Relaxed structures from a DFT study of an O vacancy holding one H in amorphous In-Ga oxide (In:Ga = 2:1)

They can include metastable forms and reference structures, such as a clean host or a free molecule. Learned potentials proposed many of the starting structures, and made any amorphous part.

A periodic cell (Ga24HIn48O107, charge +1), relaxed in HSE06:
180
Lattice="13.2038 0 0 0 13.2038 0 0 0 13.2038" pbc="T T T"
In 4.002 5.467 0.022
O 12.025 0.36 0.064
O 11.028 3.083 0.08
O 0.077 5.569 0.112
In 2.451 1.556 0.153
In 7.713 5.343 0.156
O 9.904 5.618 0.293
In 5.571 2.563 0.431
O 8.89 0.559 0.496
Ga 4.9 10.724 0.533
O 3.065 10.368 0.716
O 12.157 8.163 0.776
O 5.835 4.632 0.913
O 7.726 7.352 0.923
In 10.219 7.538 0.923
Ga 12.303 2.019 1.03
O 8.365 3.524 1.01
In 12.523 10.153 0.988
O 3.567 2.988 1.19
Ga 2.828 8.597 1.241
Ga 2.142 11.926 1.204
In 10.506 12.562 1.171
O 6.201 0.938 1.596
In 13.181 6.572 1.866
O 2.883 0.225 2.043
In 10.056 4.261 2.113
O 3.699 5.463 2.1
O 1.332 8.165 2.339
O 5.305 11.107 2.319
O 0.843 11.158 2.268
O 11.833 0.662 2.5
O 11.309 10.998 2.491
O 11.867 3.198 2.621
Ga 2.736 3.807 2.644
O 11.308 6.066 2.568
O 8.863 12.262 2.611
In 8.036 0.965 2.663
O 9.562 8.35 2.676
O 3.897 8.463 2.748
Ga 5.461 5.202 2.798
Ga 7.809 7.433 2.882
In 4.863 13.046 2.872
O 1.367 2.517 2.985
O 1.352 5.28 3.143
In 9.276 10.342 3.095
O 8.649 5.705 3.211
O 9.401 2.295 3.384
O 6.144 6.772 3.476
O 6.481 3.913 3.639
In 2.819 6.833 3.625
O 7.382 9.133 3.726
In 12.659 12.254 3.664
Ga 2.353 1.237 3.917
Ga 11.075 1.713 3.882
In 1.361 9.662 3.906
In 5.277 9.692 3.908
O 3.649 2.898 4.114
O 6.416 0.61 4.199
In 0.1 3.816 4.2
In 10.556 6.567 4.47
O 3.743 0.196 4.631
O 4.173 5.537 4.553
Ga 7.951 4.57 4.731
O 1.033 0.157 4.796
In 5.637 2.454 4.837
O 3.057 10.46 4.853
O 13.015 10.586 4.887
O 11.33 -0.001 5.035
O 12.097 7.968 5.035
O 1.923 8.046 5.148
O 9.915 10.458 5.068
O 12.003 2.483 5.322
O 12.281 5.323 5.262
O 6.466 10.994 5.299
O 9.662 4.816 5.368
Ga 5.471 6.607 5.419
Ga 11.559 9.611 5.547
O 4.907 8.38 5.591
Ga 6.8 12.727 5.72
O 9.309 7.801 5.751
In 7.951 9.525 5.845
O 7.428 3.039 5.935
O 1.418 3.381 5.91
O 8.446 0.356 5.957
In 3.267 4.246 6.046
O 7.058 5.766 5.979
In 0.344 6.768 6.109
In 2.575 12.21 6.109
H 1.88 5.788 6.255
Ga 3.273 9.05 6.306
In 10.016 12.249 6.383
In 12.8 0.731 6.465
In 11.063 3.973 6.653
O 4.81 2.848 6.761
O 4.641 5.684 6.994
Ga 8.347 1.874 7.149
In 8.646 6.647 7.328
O 11.355 10.182 7.289
O 8.558 11.056 7.336
O 5.979 13.196 7.325
O 3.296 10.614 7.408
O 3.023 0.581 7.464
O 0.785 12.316 7.46
O 10.085 2.357 7.597
Ga 4.67 1.227 7.738
Ga 0.926 3.576 7.731
In 6.194 4.402 7.651
O 7.641 8.532 7.744
O 2.765 7.992 7.774
O 12.643 4.604 7.936
O 11.324 12.942 7.913
O 0.336 1.862 8.031
O 13.13 7.415 8.035
O 10.037 5.233 8.095
O 2.53 4.215 8.46
In 9.717 9.653 8.524
O 7.454 3.039 8.566
O 8.359 0.57 8.715
In 3.64 6.258 8.713
In 12.579 11.259 8.65
O 7.397 5.776 8.825
Ga 1.345 8.179 8.947
In 7.274 11.934 8.854
In 1.565 0.46 9.013
In 11.77 6.143 9.112
O 10.051 7.703 9.086
O 5.739 10.45 9.089
Ga 3.911 10.691 9.113
In 10.412 1.133 9.316
Ga 6.663 8.824 9.282
O 4.899 1.716 9.526
O 4.984 4.786 9.627
O 5.217 7.614 9.594
O 0.685 9.763 9.615
In 8.853 4.39 9.68
O 8.297 10.34 9.944
O 3.158 12.308 9.927
In 7.141 1.703 10.115
O 11.168 10.232 10.077
O 2.302 7.069 10.192
In 3.532 3.32 10.261
Ga 6.258 6.045 10.445
O 0.185 12.395 10.389
O 1.871 1.977 10.494
O 12.092 1.621 10.608
O 9.227 2.534 10.611
O 3.292 9.845 10.643
O 6.577 12.904 10.663
O 10.265 5.667 10.765
O 12.684 7.083 10.833
Ga 9.367 7.333 10.76
O 7.515 7.801 10.757
O 13.016 4.378 10.89
O 10.29 12.866 10.899
In 4.537 0.117 11.097
Ga 0.279 2.639 11.208
In 12.474 9.059 11.168
O 7.537 4.956 11.348
In 1.734 11.162 11.261
In 4.098 8.138 11.441
In 9.655 10.93 11.47
Ga 12.024 13.187 11.491
In 1.175 5.921 11.579
O 2.804 4.595 11.803
O 5.306 6.51 12.018
O 4.151 1.875 12.125
O 6.992 1.85 12.222
O 9.662 8.46 12.206
In 11.538 4.918 12.333
O 0.537 9.993 12.492
In 9.13 2.357 12.678
In 7.453 8.874 12.65
O 5.431 9.258 12.82
O 2.028 12.712 12.762
In 7.156 12.858 12.829
O 8.011 10.912 12.858
O 5.117 12.332 12.912
O 11.044 11.037 12.992
O 0.589 2.394 13.098
O 2.861 7.393 13.072

A periodic cell (Ga24HIn48O107, charge +1), relaxed in r2SCAN:
180
Lattice="13.2038 0 0 0 13.2038 0 0 0 13.2038" pbc="T T T"
In 4.004 5.459 0.004
In 2.343 1.465 0.125
O 13.194 5.784 0.106
O 10.933 3.3 0.205
In 7.533 5.28 0.213
O 9.616 5.909 0.34
In 5.413 2.369 0.42
O 8.839 0.638 0.535
Ga 4.87 10.743 0.481
O 3.049 10.345 0.709
O 5.677 4.357 0.755
In 12.535 10.212 0.848
Ga 12.254 2.119 1.019
O 8.323 3.504 1.06
In 10.469 12.639 1.109
In 10.229 7.681 1.175
Ga 2.042 11.815 1.233
O 12.148 8.267 1.282
Ga 2.858 8.601 1.307
O 3.469 2.704 1.372
O 8.315 8.775 1.36
O 6.192 0.8 1.555
O 6.699 6.504 1.777
In 0.005 6.544 1.988
O 2.829 0.015 2.122
O 3.72 5.382 2.072
O 5.63 11.016 2.123
In 9.994 4.218 2.153
O 0.716 11.066 2.237
O 11.169 10.964 2.259
O 1.448 8.049 2.445
O 11.909 0.606 2.462
O 11.288 5.931 2.542
O 11.921 3.154 2.634
Ga 5.609 5.207 2.648
O 8.87 12.291 2.599
In 8.043 1.019 2.654
Ga 2.758 3.793 2.718
O 4.042 8.49 2.717
Ga 7.875 7.391 2.923
In 9.251 10.302 2.899
In 4.951 12.863 2.952
O 1.348 5.234 3.126
O 1.444 2.494 3.239
O 9.65 8.167 3.258
O 9.473 2.328 3.411
O 8.689 5.654 3.389
O 6.556 3.889 3.586
In 3.042 6.785 3.576
In 12.584 12.117 3.602
Ga 2.26 0.942 3.731
Ga 11.142 1.658 3.861
In 5.234 9.787 3.942
In 0.834 9.178 4.143
O 6.525 0.617 4.167
In 0.084 3.849 4.184
O 4.946 6.158 4.152
H 4.289 11.465 4.239
O 3.767 3.684 4.291
O 6.955 8.274 4.31
O 3.956 0.9 4.403
In 10.533 6.543 4.475
In 5.496 2.444 4.727
Ga 7.918 4.551 4.816
O 12.636 10.498 4.849
O 1.087 13.133 4.767
O 12.321 7.926 4.891
O 9.759 10.435 4.946
O 6.794 10.964 5.006
O 11.329 13.195 4.975
O 2.361 10.164 5.144
O 1.967 7.528 5.218
O 12.087 2.47 5.321
O 12.121 5.268 5.268
Ga 11.258 9.358 5.548
Ga 5.681 6.974 5.581
Ga 6.934 12.691 5.617
O 9.532 4.99 5.679
O 4.779 8.583 5.759
In 8.004 9.453 5.846
O 8.531 0.365 5.929
O 7.365 3.062 5.95
O 1.317 4.447 6.056
O 7.12 5.888 6.06
In 0.354 6.516 6.124
O 9.774 7.979 6.073
In 3.356 4.243 6.229
In 2.355 11.984 6.217
In 10.039 12.16 6.329
In 12.747 0.689 6.445
Ga 3.08 8.947 6.423
In 11.032 3.938 6.688
O 4.826 2.807 6.796
O 4.635 5.78 6.902
Ga 8.319 1.858 7.12
O 11.249 10.224 7.202
O 6.001 13.103 7.201
O 8.519 11.046 7.333
O 3.047 0.41 7.388
In 8.787 6.588 7.379
O 10.077 2.308 7.526
O 3.238 10.527 7.501
O 0.697 12.319 7.497
In 6.241 4.431 7.628
Ga 4.677 1.123 7.65
O 0.633 1.899 7.725
Ga 0.944 3.682 7.811
O 2.585 7.859 7.842
O 7.667 8.461 7.755
O 11.313 12.966 7.865
O 13.1 7.226 7.978
O 12.558 4.44 8.083
O 10.074 5.148 8.247
O 2.597 4.25 8.448
In 9.673 9.57 8.456
O 7.471 3.061 8.577
In 12.511 11.231 8.624
O 8.316 0.586 8.668
In 3.733 6.33 8.751
In 7.228 11.943 8.794
O 7.423 5.806 8.883
In 1.552 0.464 9.003
Ga 1.172 8.02 9.112
O 5.708 10.456 9.073
In 11.781 6.04 9.209
O 10.096 7.672 9.158
Ga 3.885 10.664 9.165
In 10.388 1.148 9.275
Ga 6.758 8.902 9.349
O 4.859 1.657 9.458
O 5.005 4.799 9.611
O 0.59 9.721 9.577
O 5.35 7.649 9.654
In 8.836 4.397 9.774
O 8.201 10.224 9.925
O 11.079 10.307 9.94
O 3.064 12.29 9.929
In 7.127 1.694 10.1
In 3.548 3.297 10.271
O 2.418 7.037 10.281
O 1.787 2.054 10.412
O 0.134 12.373 10.379
O 12.131 1.565 10.495
Ga 6.303 6.033 10.485
O 9.241 2.522 10.625
O 12.952 7.189 10.608
O 6.566 12.88 10.62
O 3.256 9.831 10.681
O 10.193 12.931 10.817
O 10.293 5.706 10.873
Ga 9.487 7.406 10.893
In 4.522 0.082 11.014
O 12.933 4.445 10.968
O 7.67 7.808 11.045
In 12.253 9.053 11.142
Ga 0.19 2.68 11.187
In 1.626 11.081 11.231
O 7.497 4.86 11.391
In 9.666 10.999 11.364
In 4.098 8.13 11.471
Ga 11.941 13.117 11.497
In 1.201 5.929 11.632
O 2.774 4.529 11.841
O 5.354 6.503 12.05
O 4.019 1.829 12.066
O 10.285 8.581 12.102
O 6.936 1.831 12.197
O 0.535 9.758 12.429
In 11.443 5.073 12.477
In 9.105 2.39 12.682
In 7.441 9.104 12.729
O 5.421 9.324 12.698
O 11.339 11.364 12.683
O 8.133 11.088 12.776
O 5.024 12.356 12.844
O 1.803 12.65 12.814
In 7.095 12.914 12.87
O 11.688 0.7 13.145
O 0.539 2.452 13.088
O 2.879 7.383 13.128

A periodic cell (Ga24HIn48O107, charge +1), relaxed in HSE06:
180
Lattice="13.2038 0 0 0 13.2038 0 0 0 13.2038" pbc="T T T"
In 4.008 5.476 0.007
In 2.356 1.462 0.14
O 13.18 5.832 0.069
O 10.943 3.316 0.194
In 7.549 5.281 0.214
O 9.63 5.928 0.326
In 5.414 2.375 0.426
O 8.831 0.635 0.531
Ga 4.867 10.756 0.489
O 5.683 4.362 0.746
O 3.053 10.35 0.729
In 12.518 10.207 0.831
Ga 12.247 2.115 1.005
O 8.355 3.528 1.039
In 10.463 12.64 1.107
In 10.236 7.681 1.167
Ga 2.039 11.822 1.222
O 12.141 8.275 1.309
Ga 2.86 8.61 1.332
O 8.346 8.79 1.343
O 3.47 2.699 1.382
O 6.19 0.815 1.565
O 6.728 6.496 1.779
In 0.007 6.537 1.966
O 2.826 0.009 2.128
In 10.008 4.211 2.148
O 3.728 5.376 2.073
O 5.6 11.033 2.141
O 11.159 10.965 2.237
O 0.685 11.1 2.184
O 11.909 0.581 2.456
O 11.304 5.909 2.546
O 1.44 8.04 2.457
O 11.921 3.129 2.624
Ga 5.617 5.212 2.646
O 8.855 12.257 2.569
In 8.041 0.972 2.661
Ga 2.765 3.785 2.735
O 4.021 8.5 2.752
Ga 7.886 7.385 2.936
In 9.277 10.284 2.894
In 4.951 12.874 2.958
O 1.339 5.213 3.101
O 9.656 8.147 3.244
O 1.458 2.489 3.272
O 9.478 2.283 3.373
O 8.7 5.643 3.395
O 6.549 3.902 3.605
In 3.041 6.773 3.572
In 12.587 12.096 3.59
Ga 2.261 0.926 3.74
Ga 11.145 1.636 3.847
In 5.237 9.79 3.953
O 4.951 6.178 4.136
O 6.526 0.617 4.179
In 0.077 3.833 4.173
In 0.822 9.114 4.186
O 3.772 3.701 4.31
O 6.966 8.299 4.298
H 4.266 11.447 4.261
O 3.968 0.916 4.38
In 10.538 6.529 4.471
In 5.496 2.452 4.729
Ga 7.914 4.562 4.828
O 12.608 10.451 4.787
O 1.1 13.109 4.776
O 12.302 7.899 4.93
O 9.743 10.428 4.941
O 6.77 10.966 5.045
O 11.344 13.172 4.973
O 1.954 7.476 5.209
O 2.301 10.131 5.211
O 12.073 2.456 5.311
O 12.122 5.241 5.26
Ga 5.659 6.957 5.59
Ga 11.238 9.346 5.55
Ga 6.926 12.696 5.636
O 9.534 4.995 5.681
O 4.781 8.573 5.765
O 8.527 0.363 5.947
In 7.995 9.462 5.851
O 7.364 3.073 5.967
O 1.316 4.426 6.06
O 7.114 5.897 6.066
In 0.349 6.479 6.119
O 9.754 7.978 6.064
In 3.347 4.225 6.249
In 2.343 11.964 6.243
In 10.037 12.161 6.323
In 12.745 0.684 6.441
Ga 3.102 8.957 6.454
In 11.021 3.938 6.688
O 4.824 2.798 6.795
O 4.629 5.759 6.908
Ga 8.316 1.863 7.131
O 11.248 10.231 7.194
O 6.005 13.116 7.22
O 8.525 11.056 7.33
O 3.049 0.395 7.393
In 8.776 6.602 7.381
O 10.067 2.326 7.544
O 3.279 10.537 7.516
O 0.692 12.319 7.508
In 6.239 4.428 7.633
Ga 4.671 1.123 7.664
O 0.63 1.888 7.717
Ga 0.927 3.672 7.81
O 2.597 7.856 7.846
O 7.675 8.477 7.763
O 11.31 12.973 7.851
O 13.118 7.198 7.962
O 12.542 4.436 8.081
O 10.057 5.163 8.244
O 2.582 4.241 8.447
In 9.678 9.585 8.451
O 7.459 3.069 8.595
In 12.505 11.236 8.624
O 8.316 0.6 8.68
In 3.742 6.34 8.756
In 7.24 11.952 8.8
O 7.414 5.805 8.878
In 1.559 0.464 8.997
Ga 1.171 8.007 9.104
O 5.728 10.465 9.11
In 11.764 6.058 9.179
O 10.094 7.689 9.15
Ga 3.906 10.675 9.187
In 10.388 1.153 9.273
Ga 6.778 8.91 9.366
O 4.841 1.673 9.466
O 4.991 4.806 9.607
O 0.587 9.711 9.555
O 5.357 7.657 9.662
In 8.831 4.411 9.777
O 8.229 10.257 9.907
O 11.091 10.306 9.933
O 3.079 12.296 9.942
In 7.131 1.703 10.108
In 3.534 3.305 10.266
O 2.418 7.032 10.279
O 1.786 2.056 10.395
O 0.138 12.372 10.378
O 12.128 1.558 10.494
Ga 6.285 6.036 10.478
O 9.235 2.54 10.637
O 12.957 7.178 10.573
O 6.555 12.906 10.608
O 3.253 9.836 10.688
O 10.202 12.925 10.791
O 10.301 5.721 10.859
Ga 9.496 7.423 10.889
In 4.522 0.1 11.023
O 12.942 4.422 10.984
O 7.689 7.869 11.046
In 12.266 9.039 11.109
Ga 0.192 2.66 11.189
In 1.624 11.087 11.223
O 7.509 4.917 11.39
In 9.681 11.004 11.352
In 4.099 8.144 11.485
Ga 11.932 13.116 11.496
In 1.194 5.904 11.601
O 2.788 4.544 11.841
O 5.336 6.512 12.037
O 4.018 1.831 12.082
O 10.329 8.579 12.084
O 6.936 1.837 12.199
O 0.505 9.783 12.403
In 11.442 5.08 12.459
In 9.12 2.383 12.689
In 7.442 9.133 12.74
O 5.427 9.333 12.72
O 8.129 11.103 12.733
O 11.326 11.385 12.686
O 5.05 12.353 12.833
O 1.839 12.656 12.803
In 7.099 12.926 12.852
O 11.648 0.716 13.135
O 0.545 2.413 13.086
O 2.91 7.404 13.15

A periodic cell (Ga24HIn48O107, charge +1), relaxed in r2SCAN:
180
Lattice="13.2038 0 0 0 13.2038 0 0 0 13.2038" pbc="T T T"
O 12.053 0.434 0.037
O 2.845 7.392 0.005
O 10.975 3.039 0.08
In 4.028 5.495 0.085
O 0.073 5.572 0.108
In 5.47 2.472 0.337
O 8.889 0.622 0.407
In 7.609 5.407 0.414
Ga 4.715 10.869 0.439
O 9.899 5.472 0.469
O 8.325 7.461 0.689
O 2.935 10.369 0.7
O 5.734 4.425 0.817
In 12.476 10.174 0.86
Ga 12.295 2.026 0.999
O 12.218 8.165 1.064
In 10.487 12.64 1.083
O 3.491 2.731 1.246
O 8.282 3.399 1.178
In 10.351 7.42 1.153
Ga 1.956 11.897 1.163
Ga 2.83 8.646 1.36
O 6.199 0.908 1.52
In 0.107 6.502 1.902
O 2.743 0.132 2.04
O 6.481 6.533 2.102
O 0.614 11.204 2.141
In 10.071 4.152 2.182
O 3.727 5.336 2.159
O 7.372 9.425 2.213
O 5.134 11.238 2.205
O 11.073 10.929 2.255
O 11.824 0.607 2.495
In 8.07 1.205 2.515
O 1.426 8.079 2.52
O 11.97 3.145 2.568
O 11.424 5.978 2.572
O 8.89 12.49 2.635
Ga 2.792 3.664 2.674
Ga 5.514 5.176 2.812
Ga 7.827 7.536 2.834
O 4.044 8.429 2.756
In 4.829 13.152 2.844
In 9.118 10.45 2.925
O 1.395 5.12 3.066
O 9.596 8.217 3.105
O 1.489 2.407 3.285
O 8.809 5.657 3.397
O 9.494 2.384 3.486
In 5.625 9.65 3.451
In 2.908 6.753 3.577
In 12.491 12.074 3.594
O 6.642 4.03 3.686
Ga 2.127 0.776 3.766
Ga 11.11 1.609 3.914
O 3.93 3.24 4.143
In 0.112 3.786 4.144
O 6.392 0.68 4.154
In 10.58 6.568 4.401
In 0.884 9.069 4.403
O 4.617 5.913 4.489
O 6.788 8.157 4.546
O 3.632 0.063 4.592
O 12.606 10.391 4.754
O 0.891 13.072 4.786
In 5.83 2.544 4.861
Ga 7.981 4.751 4.891
O 9.665 10.476 4.937
O 6.584 10.978 4.956
O 11.274 13.165 5.006
O 12.108 7.875 5.128
O 12.138 5.18 5.185
O 1.777 7.335 5.231
O 2.541 10.071 5.202
O 12.103 2.441 5.316
Ga 11.161 9.421 5.548
Ga 6.832 12.711 5.584
Ga 5.481 7.054 5.707
O 9.571 5.272 5.832
O 8.446 0.359 5.915
O 7.603 3.13 5.924
In 3.556 4.368 5.879
In 7.867 9.513 5.871
O 1.513 4.333 6.001
O 7.025 5.917 6.157
In 2.538 12.036 6.157
In 0.255 6.364 6.293
In 12.771 0.667 6.449
O 9.547 8.271 6.395
In 9.988 12.2 6.364
Ga 3.528 8.964 6.458
In 11.072 3.968 6.691
O 4.916 2.883 6.774
Ga 8.395 1.89 7.116
O 4.598 5.751 7.072
O 11.263 10.383 7.139
O 5.969 13.118 7.204
O 8.441 11.014 7.305
O 3.03 0.548 7.394
O 3.603 10.617 7.434
O 10.16 2.301 7.5
In 8.836 6.574 7.465
O 0.799 12.303 7.475
Ga 4.682 1.194 7.641
H 6.36 7.989 7.728
O 0.529 1.944 7.824
Ga 1.085 3.674 7.765
In 6.221 4.52 7.784
O 12.769 4.7 7.829
O 2.724 7.96 7.848
O 7.183 8.492 7.832
O 11.336 12.991 7.881
O 13.11 7.356 8.068
O 10.191 5.088 8.352
In 9.777 9.586 8.395
O 8.354 0.61 8.636
O 7.526 3.123 8.555
In 12.561 11.269 8.614
O 2.555 4.307 8.668
In 7.25 11.97 8.793
In 3.675 6.292 8.858
In 1.572 0.482 8.993
O 7.476 5.872 8.98
Ga 1.286 8.144 9.037
O 9.912 7.669 9.136
Ga 3.934 10.696 9.201
In 10.407 1.141 9.303
In 11.858 6.018 9.291
O 4.921 1.706 9.434
O 5.752 10.546 9.358
O 0.655 9.778 9.58
O 5.064 4.837 9.738
Ga 6.783 9.01 9.696
O 5.322 7.681 9.752
O 8.304 10.265 9.843
In 8.862 4.472 9.883
O 11.148 10.283 9.892
O 3.104 12.317 9.895
In 7.153 1.744 10.056
In 3.566 3.321 10.32
O 2.376 7.122 10.309
O 0.149 12.402 10.356
O 1.821 1.995 10.495
O 12.082 1.559 10.563
O 9.237 2.549 10.607
Ga 6.324 6.127 10.623
O 6.631 12.933 10.611
O 3.271 9.867 10.706
O 12.935 4.413 10.843
O 12.88 7.14 10.75
O 10.196 12.87 10.831
O 10.293 5.78 10.95
Ga 9.427 7.466 10.929
In 4.561 0.118 10.964
O 7.608 7.947 11.101
Ga 0.196 2.647 11.164
In 12.29 9.049 11.158
In 1.634 11.109 11.213
In 9.675 10.876 11.385
O 7.557 4.988 11.541
In 4.065 8.164 11.543
Ga 11.944 13.069 11.502
In 1.208 5.923 11.621
O 2.821 4.59 11.876
O 4.093 1.884 11.998
O 10.306 8.649 12.037
O 6.957 1.869 12.153
O 5.356 6.598 12.174
In 11.514 4.887 12.44
O 0.529 9.833 12.431
In 9.033 2.468 12.668
O 11.277 11.289 12.693
O 1.96 12.684 12.709
O 5.346 9.375 12.849
O 8.12 10.995 12.836
O 5.076 12.43 12.81
In 7.164 12.896 12.779
O 0.553 2.503 13.057
In 7.344 9.063 13.14
In 2.359 1.519 13.183

A periodic cell (Ga24HIn48O107, charge +1), relaxed in HSE06:
180
Lattice="13.2038 0 0 0 13.2038 0 0 0 13.2038" pbc="T T T"
O 11.991 0.478 0.014
In 2.364 1.511 0.018
O 10.971 3.068 0.028
O 2.881 7.422 0.021
In 4.042 5.521 0.088
O 0.086 5.599 0.09
In 5.471 2.492 0.335
O 8.864 0.6 0.381
In 7.648 5.406 0.437
O 9.9 5.477 0.53
Ga 4.731 10.892 0.456
O 8.345 7.523 0.693
O 2.954 10.381 0.723
O 5.74 4.443 0.808
In 12.436 10.16 0.813
Ga 12.287 2.051 0.947
O 8.283 3.38 1.138
O 12.177 8.167 1.061
In 10.483 12.648 1.081
Ga 1.937 11.887 1.154
O 3.488 2.734 1.262
In 10.344 7.376 1.284
Ga 2.864 8.659 1.379
O 6.153 0.966 1.567
In 0.139 6.527 1.875
O 2.71 0.127 2.039
O 6.601 6.461 2.149
O 0.572 11.192 2.087
In 10.067 4.07 2.179
O 3.751 5.355 2.16
O 7.352 9.498 2.228
O 11.033 10.903 2.216
O 5.112 11.275 2.227
O 11.837 0.55 2.496
In 8.04 1.169 2.485
O 11.977 3.12 2.511
O 1.449 8.08 2.52
O 11.505 5.987 2.591
O 8.879 12.483 2.607
Ga 2.8 3.668 2.692
Ga 5.523 5.169 2.831
Ga 7.746 7.69 2.805
O 4.061 8.444 2.786
In 9.114 10.472 2.937
In 4.802 13.185 2.861
O 1.408 5.098 3.052
O 9.531 8.137 3.169
O 1.508 2.405 3.327
O 9.505 2.276 3.421
O 8.981 5.4 3.451
In 5.591 9.715 3.494
In 2.91 6.747 3.578
In 12.48 12.018 3.579
O 6.64 4.037 3.716
Ga 2.085 0.745 3.764
Ga 11.095 1.518 3.911
O 3.955 3.268 4.147
In 0.086 3.759 4.1
O 6.361 0.676 4.185
In 10.601 6.469 4.41
In 0.907 9.053 4.42
O 4.614 5.932 4.491
O 6.761 8.197 4.54
O 3.591 0.04 4.584
O 12.562 10.289 4.668
O 0.865 13.024 4.775
In 5.847 2.552 4.869
Ga 8.024 4.709 4.921
O 9.639 10.449 4.933
O 6.556 10.99 4.993
O 11.278 13.101 5.004
O 12.149 5.109 5.201
O 1.731 7.306 5.199
O 12.032 7.804 5.209
O 2.535 10.061 5.239
O 12.085 2.395 5.274
Ga 11.123 9.376 5.556
Ga 6.829 12.724 5.607
Ga 5.504 7.04 5.709
O 8.453 0.345 5.93
O 7.64 3.096 5.907
In 3.572 4.371 5.879
O 9.584 5.303 5.928
In 7.84 9.529 5.892
O 1.541 4.354 6.018
O 7.034 5.901 6.152
In 2.549 12.032 6.172
In 0.245 6.329 6.288
In 12.773 0.656 6.429
In 9.99 12.185 6.368
O 9.495 8.322 6.473
Ga 3.563 8.977 6.485
In 11.074 3.958 6.726
O 4.931 2.886 6.769
Ga 8.404 1.882 7.122
O 4.605 5.742 7.079
O 11.267 10.393 7.111
O 5.979 13.139 7.226
O 8.437 11.037 7.303
O 3.056 0.527 7.407
O 10.164 2.3 7.51
In 8.85 6.581 7.502
O 3.618 10.626 7.453
O 0.809 12.305 7.47
Ga 4.691 1.212 7.655
H 6.238 8.128 7.693
O 0.57 1.93 7.769
Ga 1.107 3.667 7.755
In 6.224 4.546 7.807
O 12.768 4.655 7.839
O 2.743 7.954 7.841
O 7.108 8.529 7.813
O 11.344 12.998 7.862
O 13.152 7.285 8.08
O 10.212 5.076 8.415
In 9.782 9.595 8.38
O 8.352 0.626 8.646
O 7.517 3.138 8.55
In 12.567 11.28 8.591
O 2.551 4.321 8.689
In 7.258 11.979 8.793
In 3.682 6.296 8.862
In 1.582 0.488 8.977
O 7.484 5.88 8.992
Ga 1.304 8.135 9.017
O 9.897 7.681 9.132
Ga 3.947 10.723 9.221
In 10.406 1.139 9.297
In 11.89 5.971 9.311
O 4.911 1.736 9.447
O 5.76 10.567 9.38
O 0.655 9.766 9.543
O 5.063 4.857 9.748
Ga 6.787 9.023 9.682
O 5.321 7.699 9.769
O 8.314 10.277 9.819
O 11.167 10.3 9.848
In 8.862 4.493 9.917
O 3.117 12.335 9.913
In 7.146 1.766 10.045
In 3.552 3.338 10.328
O 2.378 7.125 10.305
O 0.153 12.402 10.345
O 1.81 2.018 10.445
O 12.084 1.552 10.54
O 9.215 2.559 10.606
Ga 6.318 6.147 10.636
O 6.612 12.96 10.581
O 3.261 9.88 10.708
O 12.873 7.126 10.75
O 10.198 12.864 10.801
O 12.926 4.414 10.857
Ga 9.44 7.495 10.922
In 4.557 0.15 10.976
O 10.287 5.808 10.988
Ga 0.191 2.643 11.145
O 7.617 7.979 11.093
In 12.302 9.044 11.092
In 1.625 11.119 11.202
In 9.704 10.868 11.358
In 4.068 8.19 11.55
Ga 11.935 13.065 11.49
O 7.561 5.033 11.559
In 1.21 5.91 11.595
O 2.838 4.619 11.88
O 4.069 1.894 12.015
O 10.322 8.725 11.957
O 6.937 1.862 12.141
O 5.348 6.629 12.176
O 0.495 9.851 12.39
In 11.509 4.934 12.463
In 9.034 2.444 12.655
O 11.277 11.336 12.681
O 1.961 12.686 12.709
In 7.181 12.884 12.702
O 8.123 10.996 12.776
O 5.112 12.435 12.801
O 5.36 9.396 12.87
O 0.566 2.478 13.028
In 7.362 9.079 13.071
